Relaxed point defects in DyLuS2Cs2Se2 (Pm)

Each is one defect in a periodic cell, named by the atoms that it adds and removes. Nearby atoms may have rearranged, and its site needn't be the most stable one. Unless it was free, the lattice is the bulk crystal's, which may come from another functional.

Dy in place of one Cs atom (Cs11Dy7Lu6S12Se12, charge +1, atomic moments summing to 0.5 μB), loosely relaxed in r2SCAN+rVV10:
48
Lattice="7.0752 -8.1713 0.0001 2.3577 8.1713 -8.1622 4.7174 8.1713 8.1623" pbc="T T T"
S 7.027 4.088 -6.741
S 3.664 6.301 -6.47
Dy 4.722 8.185 -5.031
Cs 8.166 -2.108 -4.178
Cs 8.219 2.063 -4.184
Cs 4.679 3.972 -4.177
Cs 8.308 6.117 -4.196
Se 5.822 6.18 -1.768
Se 5.833 10.137 -1.779
Se 9.502 -0.014 -1.704
Se 5.854 2.014 -1.579
Se 2.345 4.053 -1.555
Se 9.471 4.097 -1.588
Se 9.495 8.177 -1.586
Se 5.859 -2.022 -1.504
Se 2.376 -0.003 -1.508
Se 13.004 6.14 -1.527
Lu 10.601 2.018 -0.068
Dy 7.059 4.103 -0.072
Lu 3.551 6.134 -0.064
Dy 7.061 8.127 -0.087
Dy 6.983 12.102 -0.104
Lu 3.547 -2.062 0.024
Dy 7.159 0.031 -0.049
Lu 3.556 2.078 0.01
Lu 10.609 6.122 0
Dy 14.109 8.186 0.022
Lu 10.604 10.207 0.024
Dy 7.074 -4.05 0.056
S 4.691 8.164 1.34
S 8.304 -2.011 1.39
S 8.296 2.05 1.363
S 11.771 4.034 1.364
S 4.7 4.116 1.372
S 8.257 6.123 1.371
S 11.741 8.168 1.418
S 8.224 10.192 1.363
S 4.559 0.034 1.603
S 1.306 1.949 1.612
Cs 5.903 6.147 3.944
Cs 9.461 -3.963 3.968
Cs 9.477 0.019 3.951
Cs 6.011 2.106 3.968
Cs 9.432 4.083 3.957
Cs 9.41 8.164 3.961
Cs 5.893 10.182 3.965
Se 10.62 2.062 6.637
Se 7.081 4.139 6.647

Lu in place of one S atom (Cs12Dy6Lu7S11Se12, charge +1, atomic moments summing to 1.3 μB), loosely relaxed in r2SCAN+rVV10:
48
Lattice="7.0752 -8.1713 0.0001 2.3577 8.1713 -8.1622 4.7174 8.1713 8.1623" pbc="T T T"
Dy 9.407 0.01 -8.092
S 6.957 3.975 -6.721
S 3.45 6.045 -6.673
Cs 4.858 8.149 -4.346
Cs 8.126 -1.944 -4.221
Cs 8.351 6.023 -4.173
Cs 8.154 2.055 -4.129
Cs 4.708 4.042 -4.127
Se 9.764 0.036 -1.774
Se 2.211 4.339 -1.69
Se 5.962 6.08 -1.603
Se 9.475 8.104 -1.589
Se 5.933 10.168 -1.601
Se 9.483 4.064 -1.55
Se 12.981 6.136 -1.548
Se 5.756 -1.857 -1.326
Se 2.509 0.032 -1.265
Se 5.798 1.926 -1.31
Dy 7.682 0.01 -0.091
Lu 3.218 -2.491 -0.019
Lu 10.735 2.086 -0.001
Lu 3.212 2.54 -0.022
Lu 10.621 6.107 0.016
Lu 3.681 6.195 -0.016
Dy 7.128 8.135 0.017
Lu 10.6 10.095 0.002
Dy 7.016 12.192 0.024
Dy 6.954 -4.006 0.068
Dy 7.124 4.067 0.06
Lu 4.814 0.038 0.656
S 8.428 -2.064 1.414
S 11.777 4.071 1.439
S 4.702 4.188 1.435
S 4.744 8.184 1.41
S 11.736 8.153 1.439
S 8.288 10.18 1.436
S 8.146 -6.023 1.495
S 8.441 2.066 1.451
S 8.315 6.108 1.472
Cs 5.92 2.004 3.926
Cs 9.475 -0.004 3.988
Cs 2.41 4.072 4.017
Cs 9.51 4.14 4.04
Cs 5.925 6.173 4.019
Cs 9.4 8.194 4.019
Cs 5.92 10.179 4.011
Se 6.996 3.86 6.469
Se 10.608 2.054 6.612

Lu in place of one S atom (Cs12Dy6Lu7S11Se12, charge +3, atomic moments summing to 0.9 μB), loosely relaxed in r2SCAN+rVV10:
48
Lattice="7.0752 -8.1713 0.0001 2.3577 8.1713 -8.1622 4.7174 8.1713 8.1623" pbc="T T T"
Dy 9.353 0.007 -8.044
S 6.933 4.018 -6.719
S 3.451 6.035 -6.667
Cs 4.943 8.121 -4.371
Cs 8.137 -1.985 -4.227
Cs 8.141 2.079 -4.134
Cs 4.678 4.021 -4.114
Cs 8.355 6.042 -4.148
Se 9.852 0.035 -1.789
Se 2.208 4.338 -1.628
Se 5.957 6.064 -1.591
Se 9.478 8.104 -1.591
Se 5.927 10.167 -1.62
Se 9.468 4.057 -1.54
Se 12.993 6.159 -1.517
Se 5.762 -1.924 -1.365
Se 5.791 1.949 -1.277
Se 2.527 0.038 -1.175
Dy 7.805 0.041 -0.217
Lu 3.133 -2.577 -0.021
Lu 10.777 2.12 0.014
Lu 10.618 6.112 0.017
Lu 3.729 6.191 0.021
Dy 7.13 8.152 0.016
Lu 10.579 10.071 0.007
Dy 6.976 12.173 0.029
Dy 6.945 -4.045 0.117
Lu 3.183 2.602 0.065
Dy 7.168 4.131 0.101
Lu 4.83 -0.032 0.271
S 8.345 -1.957 1.381
S 8.41 2.009 1.402
S 4.744 8.196 1.409
S 8.284 10.189 1.431
S 11.768 4.08 1.457
S 4.704 4.195 1.471
S 8.32 6.121 1.485
S 11.721 8.156 1.465
S 8.159 -6.015 1.551
Cs 5.917 1.926 3.886
Cs 9.512 0.013 4.009
Cs 9.49 4.089 4.016
Cs 5.926 6.202 4.031
Cs 9.371 8.195 3.969
Cs 5.919 10.182 4.021
Cs 2.409 4.139 4.057
Se 6.966 3.84 6.447
Se 10.618 2.064 6.652

Lu in place of one S atom (Cs12Dy6Lu7S11Se12, charge +5), relaxed in r2SCAN+rVV10:
48
Lattice="7.0752 -8.1713 0.0001 2.3577 8.1713 -8.1622 4.7174 8.1713 8.1623" pbc="T T T"
Dy 9.329 0 -7.979
S 6.799 4.069 -6.742
S 3.508 6.022 -6.693
Cs 5.036 8.11 -4.418
Cs 8.161 -2 -4.206
Cs 8.131 2.045 -4.161
Cs 4.587 4.025 -4.105
Cs 8.31 5.818 -3.957
Se 10.013 0.002 -1.847
Se 5.524 -2.148 -1.702
Se 6.019 10.147 -1.654
Se 6.069 6.018 -1.595
Se 9.509 8.037 -1.593
Se 9.502 3.958 -1.486
Se 13.047 6.183 -1.494
Se 2.136 4.497 -1.407
Se 5.783 1.921 -1.154
Se 2.587 0.061 -0.974
Dy 7.986 0.462 -0.282
Lu 3.043 -2.696 -0.203
Lu 3.94 6.24 -0.104
Lu 5.041 -0.349 0.038
Lu 10.954 2.132 0.022
Lu 10.672 6.094 0.044
Dy 7.213 8.174 0.029
Lu 10.57 10.013 0.007
Dy 6.985 12.168 0.036
Dy 6.771 -4.009 0.104
Lu 3.154 2.638 0.087
Dy 7.262 4.189 0.198
S 7.067 -1.29 1.396
S 4.769 8.158 1.423
S 8.289 10.192 1.437
S 8.61 2.149 1.47
S 11.84 4.087 1.482
S 4.693 4.187 1.466
S 8.379 6.152 1.516
S 11.726 8.144 1.501
S 8.151 -5.891 1.571
Cs 6.009 1.733 3.784
Cs 9.354 8.249 3.934
Cs 9.492 -0.062 3.993
Cs 9.503 3.976 3.968
Cs 5.992 6.186 4.046
Cs 2.458 4.175 4.127
Cs 5.908 10.191 4.062
Se 6.907 3.687 6.372
Se 10.625 2.047 6.691

Lu in place of one S atom (Cs12Dy6Lu7S11Se12, charge +2, atomic moments summing to 0.6 μB), loosely relaxed in r2SCAN+rVV10:
48
Lattice="7.0752 -8.1713 0.0001 2.3577 8.1713 -8.1622 4.7174 8.1713 8.1623" pbc="T T T"
Dy 9.39 0.009 -8.087
S 6.94 4.019 -6.731
S 3.447 6.044 -6.678
Cs 4.889 8.135 -4.329
Cs 8.124 -1.961 -4.229
Cs 8.148 2.075 -4.142
Cs 4.695 4.032 -4.131
Cs 8.371 6.031 -4.149
Se 9.785 0.037 -1.758
Se 2.204 4.343 -1.667
Se 5.962 6.065 -1.599
Se 9.478 8.108 -1.584
Se 5.929 10.165 -1.612
Se 9.48 4.055 -1.546
Se 12.984 6.144 -1.541
Se 5.749 -1.862 -1.33
Se 2.517 0.036 -1.255
Se 5.783 1.909 -1.289
Dy 7.736 0.024 -0.124
Lu 3.168 -2.505 -0.043
Lu 10.765 2.111 0.008
Lu 3.19 2.546 -0.016
Lu 10.624 6.111 0.014
Lu 3.71 6.18 0.006
Dy 7.128 8.145 0.016
Lu 10.594 10.091 0.007
Dy 6.99 12.181 0.025
Dy 6.949 -4.02 0.089
Dy 7.146 4.092 0.078
Lu 4.841 -0.011 0.585
S 8.411 -2.028 1.395
S 8.439 2.047 1.425
S 4.698 4.169 1.435
S 4.742 8.185 1.408
S 11.733 8.159 1.444
S 8.288 10.185 1.434
S 8.156 -6.024 1.508
S 11.773 4.08 1.454
S 8.316 6.113 1.472
Cs 5.922 1.977 3.918
Cs 9.484 0.005 3.995
Cs 2.415 4.095 4.027
Cs 9.499 4.124 4.029
Cs 5.922 6.181 4.017
Cs 9.393 8.191 4
Cs 5.917 10.173 4.012
Se 6.976 3.856 6.462
Se 10.611 2.07 6.625

Lu in place of one S atom (Cs12Dy6Lu7S11Se12, charge +4, atomic moments summing to 0.3 μB), loosely relaxed in r2SCAN+rVV10:
48
Lattice="7.0752 -8.1713 0.0001 2.3577 8.1713 -8.1622 4.7174 8.1713 8.1623" pbc="T T T"
Dy 9.341 -0.008 -8.039
S 6.92 4.016 -6.717
S 3.54 6.045 -6.701
Cs 4.914 8.124 -4.282
Cs 8.18 -1.973 -4.238
Cs 8.336 6.08 -4.157
Cs 8.188 2.071 -4.12
Cs 4.674 4.024 -4.115
Se 9.74 0.037 -1.695
Se 2.186 4.372 -1.617
Se 5.953 6.057 -1.574
Se 9.483 8.097 -1.597
Se 5.916 10.172 -1.613
Se 9.468 4.055 -1.547
Se 13.003 6.159 -1.509
Se 5.774 -1.946 -1.342
Se 2.452 0.038 -1.315
Se 5.798 1.963 -1.294
Lu 3.158 -2.653 -0.078
Lu 4.685 0.003 -0.049
Dy 7.758 0.03 0.001
Lu 10.771 2.129 0.024
Lu 3.191 2.677 -0.001
Lu 10.616 6.102 0.006
Lu 3.745 6.238 0.048
Dy 7.133 8.169 0.007
Lu 10.575 10.032 0.008
Dy 6.962 12.168 0.036
Dy 7.202 4.158 0.12
Dy 6.951 -4.072 0.18
S 8.397 -2.025 1.446
S 4.699 4.165 1.445
S 4.76 8.214 1.427
S 8.291 10.198 1.436
S 1.178 2.126 1.523
S 8.435 2.058 1.462
S 11.773 4.098 1.462
S 8.325 6.138 1.487
S 11.736 8.146 1.465
Cs 5.885 1.868 3.854
Cs 9.385 8.193 3.935
Cs 9.529 0.023 4.046
Cs 9.499 4.1 4.018
Cs 5.913 6.169 4.006
Cs 5.9 10.204 3.996
Cs 2.423 4.136 4.082
Se 6.964 3.806 6.445
Se 10.631 2.077 6.683

Lu in place of one Se atom (Cs12Dy6Lu7S12Se11, charge +1), relaxed in r2SCAN+rVV10:
48
Lattice="7.0752 -8.1713 0.0001 2.3577 8.1713 -8.1622 4.7174 8.1713 8.1623" pbc="T T T"
S 7 4.089 -6.776
S 3.568 6.142 -6.801
Cs 4.946 8.17 -4.64
Cs 8.331 -1.962 -4.179
Cs 8.254 2.108 -4.245
Cs 11.693 4.015 -4.152
Cs 4.656 4.095 -4.225
Cs 8.217 6.098 -4.17
Se 5.926 -2.039 -1.623
Se 2.37 -0.023 -1.623
Se 5.914 2.057 -1.613
Se 2.368 4.044 -1.554
Se 12.881 6.115 -1.594
Lu 3.771 8.188 -1.613
Se 9.383 8.174 -1.557
Se 9.41 4.141 -1.511
Se 5.666 6.154 -1.538
Se 5.681 10.198 -1.529
Lu 3.549 -2.071 -0.064
Dy 7.136 -0.007 -0.052
Lu 3.551 1.953 -0.051
Dy 7.02 -4.12 -0.02
Dy 7.029 4.077 0.041
Lu 10.589 6.217 0.035
Lu 10.578 10.239 -0.005
Dy 7.053 12.301 0.011
Dy 7.082 8.181 0.082
Lu 10.524 2.439 0.328
Lu 3.439 5.739 0.32
S 4.437 8.169 1.13
S 4.795 -0.047 1.314
S 1.197 2.019 1.37
S 8.211 6.15 1.435
S 11.742 8.224 1.4
S 8.217 10.228 1.412
S 8.187 -2.086 1.469
S 8.203 2.054 1.472
S 4.724 3.888 1.543
S 11.826 4.286 1.556
Cs 9.404 -0.014 3.95
Cs 5.902 1.982 4.028
Cs 9.358 4.152 4.006
Cs 5.835 6.141 3.97
Cs 9.451 8.191 3.959
Cs 5.854 10.209 3.973
Se 10.532 2.034 6.546
Se 7.044 4.079 6.569
Dy 11.763 0.002 8.12

Lu in place of one Se atom (Cs12Dy6Lu7S12Se11, charge +3, atomic moments summing to 0.9 μB), relaxed in r2SCAN+rVV10:
48
Lattice="7.0752 -8.1713 0.0001 2.3577 8.1713 -8.1622 4.7174 8.1713 8.1623" pbc="T T T"
S 6.996 4.093 -6.777
S 3.569 6.154 -6.782
Cs 4.859 8.198 -4.65
Cs 8.24 2.092 -4.258
Cs 8.32 -1.91 -4.152
Cs 4.672 4.032 -4.24
Cs 8.201 6.086 -4.182
Se 5.916 -2.023 -1.612
Se 2.356 -0.033 -1.627
Se 5.925 2.027 -1.605
Se 2.353 4.044 -1.577
Se 5.704 6.109 -1.574
Se 12.887 6.114 -1.588
Se 9.39 8.175 -1.577
Se 9.411 4.135 -1.511
Lu 4.058 8.168 -1.479
Se 5.709 10.23 -1.549
Lu 3.523 -2.081 -0.077
Lu 3.518 1.942 -0.087
Dy 6.988 -4.127 -0.026
Dy 7.003 -0.022 0.023
Dy 7.042 4.034 0.045
Lu 10.608 6.246 0.028
Lu 10.592 10.244 -0.005
Dy 7.088 12.35 0.034
Dy 7.191 8.176 0.091
Lu 10.523 2.509 0.336
Lu 3.403 5.661 0.313
S 4.403 8.164 1.091
S 4.726 -0.044 1.342
S 8.186 -2.064 1.435
S 1.199 2.037 1.358
S 8.22 2.028 1.447
S 8.208 6.127 1.42
S 11.744 8.228 1.4
S 8.209 10.23 1.403
S 4.721 3.859 1.519
S 11.825 4.311 1.559
Cs 9.343 -4.091 4
Cs 9.408 -0.01 3.974
Cs 5.899 1.994 4.031
Cs 9.37 4.153 4.026
Cs 5.824 6.146 3.968
Cs 9.437 8.177 3.954
Cs 5.84 10.199 3.978
Se 10.524 2.04 6.539
Se 7.028 4.077 6.572
Dy 11.75 0.019 8.11

Lu in place of one Se atom (Cs12Dy6Lu7S12Se11, charge +5), relaxed in r2SCAN+rVV10:
48
Lattice="7.0752 -8.1713 0.0001 2.3577 8.1713 -8.1622 4.7174 8.1713 8.1623" pbc="T T T"
S 7.065 4.067 -6.845
S 3.713 6.282 -6.653
Cs 8.203 2.001 -4.32
Cs 8.224 6.125 -4.314
Cs 4.801 8.202 -4.27
Cs 8.306 -2.006 -4.176
Cs 4.831 4.1 -4.162
Se 5.892 -2.05 -1.676
Se 2.405 4.097 -1.657
Se 2.376 -0.059 -1.627
Se 9.676 0.199 -1.576
Se 5.913 2.061 -1.636
Se 9.406 4.036 -1.576
Se 5.95 6.21 -1.566
Se 9.346 8.167 -1.564
Se 5.918 13.987 -1.608
Lu 11.857 3.488 -1.47
Dy 7.076 -4.092 -0.114
Lu 3.644 -2.015 -0.058
Dy 6.95 -0.027 -0.071
Lu 3.525 2.024 -0.114
Lu 3.557 6.067 -0.091
Dy 0.09 0.083 -0.017
Dy 6.916 4.034 0.024
Lu 10.532 6.3 -0.018
Lu 10.685 10.191 -0.018
Dy 7.171 7.928 0.244
Dy 7.545 12.411 0.336
Lu 10.182 1.641 0.569
S 11.914 3.657 1.007
S 8.291 -1.978 1.249
S 4.68 0.01 1.336
S 1.219 2.036 1.339
S 11.815 8.071 1.328
S 4.645 4.063 1.362
S 8.382 5.963 1.449
S 8.295 10.135 1.387
S 4.718 8.054 1.482
S 7.967 1.992 1.626
Cs 9.278 -3.951 3.441
Cs 5.706 2.035 3.986
Cs 9.515 4.026 4.004
Cs 5.972 6.056 3.975
Cs 9.476 8.199 3.967
Cs 5.953 10.195 4.006
Cs 9.394 -0.138 4.07
Se 10.593 1.958 6.53
Se 7.07 4.013 6.578

Lu in place of one Se atom (Cs12Dy6Lu7S12Se11, charge -1, atomic moments summing to 0.8 μB), relaxed in r2SCAN+rVV10:
48
Lattice="7.0752 -8.1713 0.0001 2.3577 8.1713 -8.1622 4.7174 8.1713 8.1623" pbc="T T T"
S 7.011 4.044 -6.768
S 3.653 6.308 -6.588
Cs 8.274 2.006 -4.235
Cs 4.743 4.109 -4.156
Cs 8.206 6.119 -4.228
Cs 4.813 8.305 -4.152
Cs 8.245 -2.019 -4.143
Lu 6.576 11.396 -2.049
Se 5.825 -2.097 -1.595
Se 2.355 -0.072 -1.601
Se 9.502 -0.002 -1.601
Se 5.867 2.019 -1.629
Se 2.36 4.057 -1.597
Se 9.502 4.061 -1.622
Se 5.884 6.166 -1.589
Se 9.447 8.146 -1.586
Se 5.905 14.07 -1.459
Dy 7.076 -0.022 -0.065
Dy 7.031 -4.129 -0.029
Lu 3.516 -2.057 0.028
Lu 3.528 2.011 -0.033
Lu 10.618 2.042 0.024
Dy 7.068 4.064 -0.045
Lu 3.539 6.102 -0.037
Lu 10.572 6.074 0.036
Dy 7.074 8.176 0.035
Lu 10.586 10.137 0.048
Dy 7.079 16.31 0.013
Dy 7.117 12.308 0.68
S 8.249 -2.041 1.344
S 4.68 -0.034 1.357
S 1.194 2.019 1.373
S 8.321 2.019 1.362
S 4.676 4.051 1.359
S 8.246 6.097 1.403
S 11.744 8.109 1.402
S 4.678 8.172 1.375
S 11.619 4.073 1.578
S 8.332 10.087 1.596
Cs 9.253 -4.016 3.719
Cs 6.083 1.865 3.716
Cs 5.854 6.116 3.888
Cs 9.47 -0.098 3.971
Cs 9.243 4.054 4.019
Cs 9.448 8.063 3.98
Cs 5.848 10.176 4.025
Se 10.529 1.979 6.573
Se 6.866 3.984 6.728

Lu in place of one Se atom (Cs12Dy6Lu7S12Se11, charge -3), relaxed in r2SCAN+rVV10:
48
Lattice="7.0752 -8.1713 0.0001 2.3577 8.1713 -8.1622 4.7174 8.1713 8.1623" pbc="T T T"
S 7.05 4.092 -6.725
S 3.558 6.075 -6.739
Cs 4.683 8.064 -4.311
Cs 8.276 -2.041 -4.209
Cs 8.313 2.058 -4.18
Cs 4.739 4.113 -4.187
Cs 8.242 6.203 -4.155
Lu 5.919 10.197 -2.03
Se 5.897 -2.049 -1.574
Se 2.379 -0.013 -1.579
Se 9.496 0.026 -1.59
Se 5.89 2.053 -1.588
Se 2.382 4.086 -1.575
Se 9.474 4.089 -1.583
Se 12.923 6.117 -1.591
Se 5.872 6.162 -1.576
Se 9.453 8.174 -1.557
Dy 7.069 -4.103 0.015
Lu 3.514 -2.085 -0.003
Dy 7.102 0.018 -0.001
Lu 3.547 2.034 0.005
Dy 7.092 4.137 0.007
Lu 10.606 6.127 0.024
Lu 3.562 6.151 0.015
Lu 10.564 10.212 0.028
Dy 7.029 12.15 0.014
Dy 7.049 16.269 -0.001
Lu 10.583 2.056 0.105
Dy 7.057 8.252 0.071
S 8.26 -2.026 1.414
S 4.681 -0.014 1.382
S 1.209 2.021 1.414
S 4.676 4.078 1.402
S 11.766 8.175 1.441
S 8.297 2.062 1.474
S 11.72 4.117 1.488
S 8.282 6.141 1.467
S 4.638 8.129 1.489
S 8.351 10.212 1.568
Cs 6.016 2.041 3.833
Cs 9.402 -3.972 3.871
Cs 5.877 10.206 3.945
Cs 9.418 0.008 3.991
Cs 9.425 4.069 3.98
Cs 5.879 6.047 3.986
Cs 9.456 8.128 3.967
Se 10.593 2.032 6.602
Se 7.109 4.061 6.581

Lu in place of one Se atom (Cs12Dy6Lu7S12Se11, charge +2, atomic moments summing to 0.7 μB), relaxed in r2SCAN+rVV10:
48
Lattice="7.0752 -8.1713 0.0001 2.3577 8.1713 -8.1622 4.7174 8.1713 8.1623" pbc="T T T"
S 6.998 4.092 -6.786
S 3.578 6.141 -6.801
Cs 4.953 8.173 -4.655
Cs 8.236 2.088 -4.253
Cs 8.317 -1.941 -4.174
Cs 4.666 4.062 -4.231
Cs 8.201 6.078 -4.169
Cs 11.691 4.038 -4.15
Se 5.931 -2.033 -1.619
Se 2.37 -0.027 -1.629
Se 5.922 2.05 -1.609
Se 2.37 4.052 -1.551
Se 12.883 6.112 -1.593
Se 5.676 6.153 -1.555
Lu 3.84 8.189 -1.566
Se 9.376 8.173 -1.57
Se 9.405 4.124 -1.5
Se 5.693 10.199 -1.539
Lu 3.55 -2.071 -0.078
Lu 3.542 1.946 -0.072
Dy 7.008 -4.129 -0.021
Dy 7.114 -0.012 -0.041
Dy 7.028 4.071 0.039
Lu 10.585 6.23 0.024
Lu 10.577 10.237 -0.011
Dy 7.071 12.318 0.015
Dy 7.106 8.18 0.087
Lu 3.411 5.725 0.335
Lu 10.506 2.452 0.357
S 4.459 8.169 1.161
S 4.798 -0.046 1.304
S 1.205 2.022 1.362
S 8.208 6.139 1.431
S 11.743 8.223 1.384
S 8.214 10.231 1.408
S 8.176 -2.079 1.466
S 8.191 2.056 1.477
S 4.715 3.875 1.529
S 11.826 4.298 1.541
Cs 9.397 -0.01 3.976
Cs 5.889 1.992 4.036
Cs 9.377 4.159 4.021
Cs 5.827 6.154 3.966
Cs 9.453 8.186 3.951
Cs 5.853 10.213 3.979
Se 10.53 2.036 6.543
Se 7.038 4.083 6.566
Dy 11.762 0.007 8.115

Lu in place of one Se atom (Cs12Dy6Lu7S12Se11, charge +4, atomic moments summing to 0.3 μB), relaxed in r2SCAN+rVV10:
48
Lattice="7.0752 -8.1713 0.0001 2.3577 8.1713 -8.1622 4.7174 8.1713 8.1623" pbc="T T T"
S 6.994 4.093 -6.784
S 3.567 6.16 -6.785
Cs 4.814 8.208 -4.652
Cs 8.231 2.073 -4.269
Cs 4.674 4.023 -4.254
Cs 8.198 6.074 -4.201
Cs 8.312 -1.879 -4.143
Se 5.91 -2.016 -1.61
Se 2.345 -0.039 -1.636
Se 5.921 2.03 -1.597
Se 2.368 4.073 -1.579
Se 5.698 6.104 -1.58
Se 12.884 6.103 -1.586
Se 9.392 8.168 -1.59
Se 5.696 10.234 -1.556
Se 9.423 4.105 -1.505
Lu 4.145 8.165 -1.435
Lu 3.521 -2.081 -0.08
Lu 3.501 1.912 -0.098
Dy 6.974 -4.126 -0.033
Dy 6.965 -0.029 0.03
Lu 10.621 6.27 0.027
Lu 10.602 10.248 -0.008
Dy 7.114 12.378 0.04
Dy 7.058 4.002 0.052
Dy 7.248 8.174 0.091
Lu 3.406 5.6 0.335
Lu 10.549 2.566 0.365
S 4.351 8.159 1.061
S 1.197 2.049 1.34
S 8.209 -2.058 1.42
S 4.707 -0.043 1.352
S 8.252 2.022 1.435
S 8.205 6.114 1.408
S 11.741 8.231 1.396
S 8.199 10.233 1.396
S 4.707 3.845 1.526
S 11.814 4.329 1.574
Cs 9.328 -4.088 3.997
Cs 9.407 -0.013 3.992
Cs 5.904 1.983 4.03
Cs 9.367 4.169 4.045
Cs 5.825 6.145 3.981
Cs 9.438 8.179 3.954
Cs 5.845 10.209 3.993
Se 10.521 2.046 6.532
Se 7.021 4.072 6.572
Dy 11.742 0.028 8.102

Lu in place of one Cs atom (Cs11Dy6Lu7S12Se12, charge +2), loosely relaxed in r2SCAN+rVV10:
48
Lattice="7.0752 -8.1713 0.0001 2.3577 8.1713 -8.1622 4.7174 8.1713 8.1623" pbc="T T T"
S 6.987 4.062 -6.818
S 3.59 6.061 -6.798
Cs 8.247 -2.064 -4.213
Cs 8.201 2.047 -4.231
Cs 4.712 4.045 -4.218
Cs 8.205 6.054 -4.162
Cs 4.606 8.07 -4.2
Se 5.974 10.187 -1.772
Se 9.439 8.181 -1.712
Se 12.964 6.126 -1.594
Se 5.841 -2.01 -1.523
Se 2.458 -0.018 -1.509
Se 9.414 0.08 -1.526
Se 5.857 2.055 -1.526
Se 9.447 4.021 -1.536
Se 2.419 4.134 -1.506
Se 5.802 6.095 -1.531
Lu 3.416 -2.28 -0.161
Lu 10.831 2.068 -0.138
Lu 10.616 10.149 -0.071
Dy 7.093 12.224 -0.062
Dy 7.067 -4.099 0.035
Dy 0.01 -0.011 0.001
Dy 7.045 -0.021 -0.005
Lu 3.471 2.058 -0.023
Dy 7.102 4.15 -0.04
Lu 10.624 6.143 -0.043
Lu 3.462 6.272 -0.007
Dy 7.131 8.168 -0.043
S 11.794 4.057 1.335
S 8.274 -2.008 1.429
S 1.212 2.039 1.442
S 8.301 6.144 1.387
S 4.7 8.227 1.356
S 11.756 8.153 1.369
S 8.301 10.197 1.363
S 4.798 0.256 1.701
S 8.02 2.078 1.7
S 4.784 3.941 1.657
Lu 5.876 2.111 3.006
Cs 9.452 8.192 3.942
Cs 9.328 -4.011 3.986
Cs 9.524 0 3.992
Cs 9.563 4.143 3.966
Cs 5.935 6.258 3.989
Cs 5.955 10.221 3.969
Se 7.056 3.952 6.372
Se 10.639 2.047 6.575

Lu in place of one Cs atom (Cs11Dy6Lu7S12Se12, charge +1, atomic moments summing to 0.3 μB), relaxed in r2SCAN+rVV10:
48
Lattice="7.0752 -8.1713 0.0001 2.3577 8.1713 -8.1622 4.7174 8.1713 8.1623" pbc="T T T"
Dy 9.427 -0.006 -8.131
S 7.052 4.111 -6.731
S 3.594 6.145 -6.716
Cs 8.25 -2.045 -4.208
Cs 8.294 2.073 -4.237
Cs 4.731 4.107 -4.209
Cs 4.791 8.231 -4.168
Cs 8.293 6.219 -4.141
Se 5.833 -2.079 -1.593
Se 2.386 -0.062 -1.581
Se 9.495 0.054 -1.58
Se 5.885 2.036 -1.632
Se 2.384 4.139 -1.579
Se 9.518 4.06 -1.571
Se 5.836 6.159 -1.576
Se 12.942 6.135 -1.541
Se 9.452 8.181 -1.521
Se 5.902 10.22 -1.547
Dy 7.105 -0.092 -0.16
Lu 3.441 2.034 -0.194
Dy 7.142 4.175 -0.162
Dy 7.064 -4.099 0.032
Lu 3.477 -2.167 -0.031
Lu 10.738 2.063 -0.001
Lu 3.507 6.218 -0.014
Lu 10.617 6.158 0.036
Dy 7.104 8.199 0.037
Lu 10.599 10.194 0.027
Dy 7.069 12.25 0.043
S 8.293 -2.02 1.398
S 4.743 0.097 1.412
S 1.268 2.055 1.394
S 4.731 4 1.389
S 8.255 6.089 1.414
S 4.652 8.157 1.44
S 11.777 8.173 1.442
S 8.14 2.033 1.454
S 11.731 4.077 1.455
S 8.281 10.214 1.472
Lu 5.846 2.053 2.565
Cs 9.42 8.127 3.94
Cs 9.376 0.026 4.038
Cs 9.351 4.028 4.011
Cs 2.438 4.084 4.01
Cs 5.886 6.043 4.025
Cs 5.872 10.189 3.984
Se 10.596 2.042 6.62
Se 7.069 4.038 6.627
